Relaxed structures: Al0.125Ga0.875As/AlAs on AlP(001)

Each layer is strained to the substrate's lattice, and an alloy is one quasirandom cell.

A superlattice of the two layers (Al28As48Ga20), relaxed in r2SCAN:
96
Lattice="7.7259 0 0 0 7.7259 0 0 0 35.0242" pbc="T T T"
Ga 0.001 3.865 0.718
Ga 3.863 3.865 0.721
Ga 3.862 7.724 0.725
Al 7.725 7.724 0.72
As 1.927 0.001 2.179
As 5.798 0.003 2.178
As 1.932 3.863 2.178
As 5.795 3.859 2.176
Ga 1.934 1.932 3.639
Al 5.793 1.93 3.634
Ga 1.934 5.795 3.634
Ga 5.793 5.793 3.631
As 3.867 1.933 5.093
As 7.723 1.931 5.09
As 0 5.795 5.088
As 3.863 5.794 5.09
Ga 0.002 0 6.545
Ga 3.861 0 6.546
Ga 0.002 3.863 6.544
Ga 3.861 3.864 6.545
As 1.931 -0.001 8.002
As 5.795 0.001 7.999
As 1.932 3.864 7.999
As 5.794 3.863 7.997
Ga 1.932 1.934 9.454
Ga 5.794 1.934 9.453
Ga 1.932 5.793 9.453
Ga 5.794 5.793 9.452
As 0 1.928 10.909
As 3.863 1.932 10.911
As 0.001 5.798 10.906
As 3.862 5.795 10.908
Ga 0 3.865 12.36
Ga 3.863 3.865 12.364
Ga 3.862 7.724 12.367
Al 7.724 7.724 12.364
As 1.927 0 13.822
As 5.797 0.003 13.821
As 1.931 3.863 13.82
As 5.795 3.858 13.818
Ga 1.934 1.932 15.279
Al 5.793 1.93 15.277
Ga 1.934 5.794 15.277
Ga 5.793 5.793 15.273
As 3.867 1.933 16.739
As 7.722 1.931 16.736
As 0 5.794 16.735
As 3.863 5.793 16.738
Al 0.001 0 18.196
Al 3.861 0 18.197
Al 0.001 3.863 18.196
Al 3.861 3.863 18.198
As 5.795 0 19.658
As 1.931 3.864 19.661
As 5.795 3.863 19.659
As 1.931 7.725 19.66
Al 1.931 1.931 21.122
Al 5.794 1.931 21.122
Al 1.931 5.794 21.123
Al 5.794 5.794 21.122
As 0 1.931 22.585
As 3.863 1.931 22.584
As 0 5.794 22.585
As 3.863 5.794 22.585
Al 0 0 24.048
Al 3.863 0 24.048
Al 0 3.863 24.048
Al 3.863 3.863 24.048
As 1.931 0 25.511
As 5.794 0 25.511
As 1.931 3.863 25.511
As 5.794 3.863 25.511
Al 1.931 1.931 26.974
Al 5.794 1.931 26.974
Al 1.931 5.794 26.974
Al 5.794 5.794 26.974
As 0 1.931 28.437
As 3.863 1.931 28.437
As 0 5.794 28.437
As 3.863 5.795 28.437
Al 0 0 29.9
Al 3.863 0 29.9
Al 0 3.863 29.9
Al 3.863 3.863 29.899
As 1.931 0 31.363
As 5.795 0 31.364
As 1.933 3.862 31.361
As 5.793 3.863 31.362
Al 1.931 1.933 32.826
Al 5.795 1.933 32.826
Al 1.931 5.793 32.824
Al 5.795 5.793 32.825
As 0 1.927 34.286
As 3.863 1.931 34.287
As 0.001 5.798 34.283
As 3.862 5.795 34.285
